Relaxed crystal structures

MgZn2As2 (P-3m1), relaxed in B3LYP:
{"group": "P-3m1", "cell": {"a": 4.124, "c": 6.824}, "sites": [["Mg", "1a", 0, 0, 0], ["Zn", "2d", "1/3", "2/3", 0.3698], ["As", "2d", "1/3", "2/3", 0.7606]]}

Mg7Zn16BiAs16 (C2/m), relaxed in B3LYP:
{"group": "C2/m", "cell": {"a": 13.836, "b": 16.554, "c": 9.873, "beta": 133.07}, "sites": [["Mg", "2a", 0, 0, 0], ["Mg", "4g", 0, 0.2512, 0], ["Mg", "8j", 0.2497, 0.125, 0.4997], ["Zn", "4i", 0.0202, 0, 0.6682], ["Zn", "4i", 0.4806, 0, 0.3379], ["Zn", "8j", 0.0169, 0.2462, 0.6599], ["Zn", "8j", 0.2301, 0.1258, 0.8369], ["Zn", "8j", 0.2389, 0.3748, 0.8362], ["Bi", "2b", 0, 0.5, 0], ["As", "4i", 0.208, 0, 0.6636], ["As", "4i", 0.2864, 0, 0.3355], ["As", "8j", 0.034, 0.1252, 0.8331], ["As", "8j", 0.0404, 0.3723, 0.8292], ["As", "8j", 0.213, 0.2489, 0.6659]]}

Mg7Zn16BiAs16 (C2/m), relaxed in r2SCANh:
{"group": "C2/m", "cell": {"a": 13.511, "b": 16.261, "c": 9.676, "beta": 133.01}, "sites": [["Mg", "2a", 0, 0, 0], ["Mg", "4g", 0, 0.251, 0], ["Mg", "8j", 0.2495, 0.3751, 0.4994], ["Zn", "4i", 0.021, 0, 0.6676], ["Zn", "4i", 0.4797, 0, 0.3382], ["Zn", "8j", 0.018, 0.2462, 0.6597], ["Zn", "8j", 0.2288, 0.1257, 0.8364], ["Zn", "8j", 0.2376, 0.3749, 0.8369], ["Bi", "2b", 0, 0.5, 0], ["As", "4i", 0.2085, 0, 0.6636], ["As", "4i", 0.2861, 0, 0.3346], ["As", "8j", 0.0335, 0.125, 0.8319], ["As", "8j", 0.04, 0.3722, 0.8287], ["As", "8j", 0.2136, 0.2491, 0.6668]]}

CaMg7Zn16As16 (C2/m), relaxed in B3LYP:
{"group": "C2/m", "cell": {"a": 13.731, "b": 16.54, "c": 9.912, "beta": 133.62}, "sites": [["Ca", "2a", 0, 0, 0], ["Mg", "2b", 0, 0.5, 0], ["Mg", "4g", 0, 0.2487, 0], ["Mg", "8j", 0.249, 0.1257, 0.4987], ["Zn", "4i", 0.0198, 0, 0.6669], ["Zn", "4i", 0.4816, 0, 0.3306], ["Zn", "8j", 0.0201, 0.2521, 0.6648], ["Zn", "8j", 0.2316, 0.3753, 0.8351], ["Zn", "8j", 0.2357, 0.1263, 0.8318], ["As", "4i", 0.2132, 0, 0.6646], ["As", "4i", 0.2932, 0, 0.3398], ["As", "8j", 0.0364, 0.3747, 0.8346], ["As", "8j", 0.0404, 0.1282, 0.8286], ["As", "8j", 0.2144, 0.2521, 0.6649]]}

CaMg7Zn16As16 (C2/m), relaxed in r2SCANh:
{"group": "C2/m", "cell": {"a": 13.437, "b": 16.252, "c": 9.722, "beta": 133.56}, "sites": [["Ca", "2a", 0, 0, 0], ["Mg", "2b", 0, 0.5, 0], ["Mg", "4g", 0, 0.2485, 0], ["Mg", "8j", 0.249, 0.1252, 0.4992], ["Zn", "4i", 0.0209, 0, 0.6671], ["Zn", "4i", 0.4802, 0, 0.3302], ["Zn", "8j", 0.0213, 0.2522, 0.6646], ["Zn", "8j", 0.2306, 0.3755, 0.8352], ["Zn", "8j", 0.2343, 0.1264, 0.8316], ["As", "4i", 0.2131, 0, 0.6654], ["As", "4i", 0.2933, 0, 0.3398], ["As", "8j", 0.0365, 0.3747, 0.8344], ["As", "8j", 0.0402, 0.1282, 0.8284], ["As", "8j", 0.2142, 0.252, 0.6651]]}

Mg7Zn16PbAs16 (C2/m), relaxed in B3LYP:
{"group": "C2/m", "cell": {"a": 13.789, "b": 16.571, "c": 9.921, "beta": 133.39}, "sites": [["Mg", "2a", 0, 0, 0], ["Mg", "4g", 0, 0.2523, 0], ["Mg", "8j", 0.248, 0.3747, 0.497], ["Zn", "4i", 0.021, 0, 0.6752], ["Zn", "4i", 0.4796, 0, 0.3344], ["Zn", "8j", 0.0198, 0.2457, 0.6628], ["Zn", "8j", 0.2311, 0.1252, 0.8361], ["Zn", "8j", 0.2373, 0.3735, 0.831], ["Pb", "2b", 0, 0.5, 0], ["As", "4i", 0.2023, 0, 0.6558], ["As", "4i", 0.2873, 0, 0.3377], ["As", "8j", 0.0366, 0.1255, 0.8372], ["As", "8j", 0.0425, 0.3702, 0.8275], ["As", "8j", 0.2135, 0.2471, 0.6629]]}

Mg7CdZn16As16 (C2/m), relaxed in B3LYP:
{"group": "C2/m", "cell": {"a": 13.705, "b": 16.543, "c": 9.901, "beta": 133.72}, "sites": [["Mg", "2a", 0, 0, 0], ["Mg", "4g", 0, 0.2512, 0], ["Mg", "8j", 0.2496, 0.3751, 0.499], ["Cd", "2b", 0, 0.5, 0], ["Zn", "4i", 0.1471, 0, 0.6665], ["Zn", "4i", 0.3485, 0, 0.3286], ["Zn", "8j", 0.0983, 0.1255, 0.832], ["Zn", "8j", 0.1031, 0.3748, 0.8345], ["Zn", "8j", 0.1466, 0.2518, 0.6656], ["As", "4i", 0.0485, 0, 0.3348], ["As", "4i", 0.4546, 0, 0.6647], ["As", "8j", 0.0479, 0.2512, 0.3339], ["As", "8j", 0.2015, 0.1252, 0.1657], ["As", "8j", 0.2081, 0.3735, 0.1697]]}

Mg7CuZn16As16 (C2/m), relaxed in B3LYP:
{"group": "C2/m", "cell": {"a": 13.666, "b": 16.433, "c": 9.877, "beta": 133.73}, "sites": [["Mg", "2a", 0, 0, 0], ["Mg", "4g", 0, 0.2505, 0], ["Mg", "8j", 0.2495, 0.1243, 0.4996], ["Cu", "2b", 0, 0.5, 0], ["Zn", "4i", 0.1523, 0, 0.6677], ["Zn", "4i", 0.3561, 0, 0.3372], ["Zn", "8j", 0.0993, 0.3763, 0.8351], ["Zn", "8j", 0.1041, 0.1258, 0.833], ["Zn", "8j", 0.1478, 0.2501, 0.6681], ["As", "4i", 0.0444, 0, 0.3317], ["As", "4i", 0.4513, 0, 0.667], ["As", "8j", 0.048, 0.2506, 0.3345], ["As", "8j", 0.2027, 0.3746, 0.1674], ["As", "8j", 0.2043, 0.1245, 0.1661]]}

Mg7Zn16AlAs16 (C2/m), relaxed in B3LYP:
{"group": "C2/m", "cell": {"a": 13.646, "b": 16.531, "c": 9.843, "beta": 133.58}, "sites": [["Mg", "2a", 0, 0, 0], ["Mg", "4g", 0, 0.2499, 0], ["Mg", "8j", 0.2496, 0.125, 0.4996], ["Zn", "4i", 0.1475, 0, 0.6664], ["Zn", "4i", 0.3531, 0, 0.3347], ["Zn", "8j", 0.1021, 0.3739, 0.8317], ["Zn", "8j", 0.1027, 0.1246, 0.8336], ["Zn", "8j", 0.1496, 0.249, 0.6678], ["Al", "2b", 0, 0.5, 0], ["As", "4i", 0.0466, 0, 0.3324], ["As", "4i", 0.4549, 0, 0.6755], ["As", "8j", 0.0467, 0.2492, 0.3332], ["As", "8j", 0.1996, 0.3767, 0.1643], ["As", "8j", 0.2036, 0.125, 0.1682]]}
